Relaxed surfaces of BAs (F-43m)

Miller indices refer to the conventional cell with roughly a = 4.8 Å. A slab's termination, or an adsorbate's site, needn't be the most stable one. Unless it was free, the lattice is the bulk crystal's, which may come from another functional.

A (110) slab (9 As and 9 B atoms), relaxed in r2SCAN:
18
Lattice="3.3827 0 0 0 4.7838 0 0 0 27.4108" pbc="T T F"
As 1.691 1.242 6.775
B 0 0.248 7.315
B 1.691 2.353 8.618
As 0 3.525 8.63
As 1.691 1.159 10.313
B 0 4.751 10.336
B 1.691 2.351 12.013
As 0 3.545 12.017
As 1.691 1.156 13.705
B 0 4.746 13.705
B 1.691 2.351 15.398
As 0 3.545 15.394
As 1.691 1.159 17.097
B 0 4.751 17.075
B 1.691 2.353 18.792
As 0 3.525 18.781
B 0 0.248 20.096
As 1.691 1.242 20.636

A (311) slab (22 As and 22 B atoms), relaxed in r2SCAN with the first 20 atoms held:
44
Lattice="3.3827 0 0 0 11.2191 0 0 0 29.3856" pbc="T T F"
As 0 4.08 11.267
As 1.691 9.689 11.267
B 1.691 3.57 12.349
B 0 9.179 12.349
As 1.691 1.53 12.71
As 0 7.139 12.71
B 0 1.02 13.791
B 1.691 6.629 13.791
As 1.691 4.59 14.152
As 0 10.199 14.152
B 0 4.08 15.234
B 1.691 9.689 15.234
As 0 2.04 15.594
As 1.691 7.649 15.594
B 1.691 1.53 16.676
B 0 7.139 16.676
As 0 5.1 17.037
As 1.691 10.709 17.037
B 1.691 4.59 18.118
B 0 10.199 18.118
As 1.691 0.94 6.972
As 0 6.549 6.971
B 0 0.126 7.94
B 1.691 5.737 7.939
As 1.691 3.489 8.333
As 0 9.098 8.333
B 0 3.065 9.461
B 1.691 8.676 9.461
As 0 1.008 9.838
As 1.691 6.618 9.838
B 1.691 0.506 10.915
B 0 6.115 10.914
As 0 8.204 18.413
As 1.691 2.543 18.554
B 1.691 7.747 19.486
B 0 1.978 19.636
As 0 11.15 19.868
As 1.691 5.671 19.968
B 0 6.166 20.949
B 1.691 10.83 21.052
As 1.691 8.763 21.45
B 0 7.677 21.648
B 1.691 1.171 21.789
As 0 2.427 21.769

A (331) slab (14 As and 14 B atoms), relaxed in r2SCAN with the first 12 atoms held:
28
Lattice="3.3827 0 0 1.6913 7.3724 0 0 0 28.4217" pbc="T T F"
As 3.383 4.656 11.33
B 1.691 3.492 11.604
As 0 0 12.427
B 3.383 6.208 12.702
As 1.691 2.716 13.525
B 3.383 1.552 13.799
As 3.383 5.432 14.622
B 1.691 4.268 14.897
As 3.383 0.776 15.72
B 3.383 6.984 15.994
As 1.691 3.492 16.817
B 3.383 2.328 17.092
As 1.693 1.186 6.804
B 3.385 0.355 7.548
As 3.384 3.906 7.965
B 1.693 2.766 8.246
As 1.692 6.547 9.16
B 3.384 5.383 9.403
As 1.692 1.958 10.207
B 3.383 0.788 10.5
As 3.383 6.23 17.938
B 1.692 5.065 18.166
As 3.383 1.557 19.026
B 1.692 0.409 19.318
B 3.384 3.214 20.126
As 1.692 4.238 20.207
B 1.692 6.046 21.066
As 3.384 7.127 21.358

A (211) slab (30 As and 30 B atoms), relaxed in r2SCAN with the first 20 atoms held:
60
Lattice="6.7654 0 0 0 8.2859 0 0 0 27.551" pbc="T T F"
As 0 3.452 11.822
As 3.383 3.452 11.822
B 0 5.524 11.822
B 3.383 5.524 11.822
As 1.691 0.69 12.799
As 5.074 0.69 12.799
B 1.691 2.762 12.799
B 5.074 2.762 12.799
B 0 0 13.775
B 3.383 0 13.775
As 0 6.214 13.775
As 3.383 6.214 13.775
As 1.691 3.452 14.752
As 5.074 3.452 14.752
B 1.691 5.524 14.752
B 5.074 5.524 14.752
As 0 0.69 15.728
As 3.383 0.69 15.728
B 0 2.762 15.728
B 3.383 2.762 15.728
As 1.742 0.693 6.839
As 5.024 0.693 6.839
B 2.526 2.416 7.381
B 4.239 2.416 7.381
B 0 0.091 7.814
As 3.383 6.15 7.775
B 3.383 8.203 7.872
As 0 6.322 8.069
As 1.707 3.487 8.895
As 5.058 3.487 8.895
B 1.731 5.565 8.86
B 5.034 5.565 8.86
As 0 0.696 9.85
B 0 2.772 9.821
As 3.383 0.662 9.855
B 3.383 2.756 9.92
B 1.692 0.001 10.835
B 5.074 0.001 10.835
As 1.693 6.224 10.851
As 5.073 6.224 10.851
B 1.694 0.002 16.697
B 5.072 0.002 16.697
As 1.692 6.219 16.712
As 5.073 6.219 16.712
As 0 3.431 17.662
As 3.383 3.442 17.728
B 0 5.493 17.651
B 3.383 5.494 17.651
As 1.701 0.708 18.71
As 5.065 0.708 18.71
B 1.667 2.782 18.691
B 5.099 2.782 18.691
B 3.383 8.174 19.418
B 0 8.268 19.425
As 3.383 6.167 19.682
As 0 6.323 19.696
B 1.626 5.297 20.227
B 5.139 5.297 20.227
As 1.3 3.41 20.701
As 5.466 3.41 20.701

A (210) slab (30 As and 30 B atoms), relaxed in r2SCAN with the first 32 atoms held:
60
Lattice="5.859 0 0 -1.953 8.7341 0 0 0 30.4604" pbc="T T F"
As 2.929 2.62 11.219
As -0.976 6.987 11.219
B 0.976 2.184 11.754
B 2.929 6.551 11.754
As 0 3.93 12.289
As 1.953 8.297 12.289
B 3.906 3.494 12.823
B 0 7.861 12.823
As 0.976 0.873 13.358
As 2.929 5.24 13.358
B 4.882 0.437 13.893
B 0.976 4.804 13.893
As 3.906 2.184 14.428
As 0 6.551 14.428
B 1.953 1.747 14.963
B 3.906 6.114 14.963
As 0.976 3.494 15.498
As 2.929 7.861 15.498
B 4.882 3.057 16.032
B 0.976 7.424 16.032
As 1.953 0.437 16.567
As 3.906 4.804 16.567
B 0 0 17.102
B 1.953 4.367 17.102
As 4.882 1.747 17.637
As 0.976 6.114 17.637
B 2.929 1.31 18.172
B -0.976 5.677 18.172
As 1.953 3.057 18.707
As 3.906 7.424 18.707
B 0 2.62 19.242
B 1.953 6.987 19.242
As 5.005 1.363 7.042
B 3.2 1.495 7.862
As 1.991 3.098 7.878
As 3.799 7.733 7.855
B 0.032 2.589 8.539
B 2.179 7.212 8.864
As -0.949 4.367 8.997
As 0.881 8.707 9.107
B 2.97 3.906 9.554
B -1.059 8.31 9.644
As 1.972 5.641 10.124
As -0.001 1.334 10.182
B -0.009 5.219 10.643
B 3.905 0.891 10.713
As 2.977 0.007 19.787
As 4.825 4.349 19.814
B -0.952 8.325 20.233
B 2.875 3.87 20.375
As 0.048 1.319 20.854
As 1.898 5.648 20.894
B -0.088 5.499 21.161
B 3.975 0.9 21.402
As -1.062 7.041 21.999
As 3.045 2.67 22.088
B 2.778 6.901 22.195
B 1.503 1.4 22.251
B -0.016 8.604 22.777
As 1.957 8.431 23.169
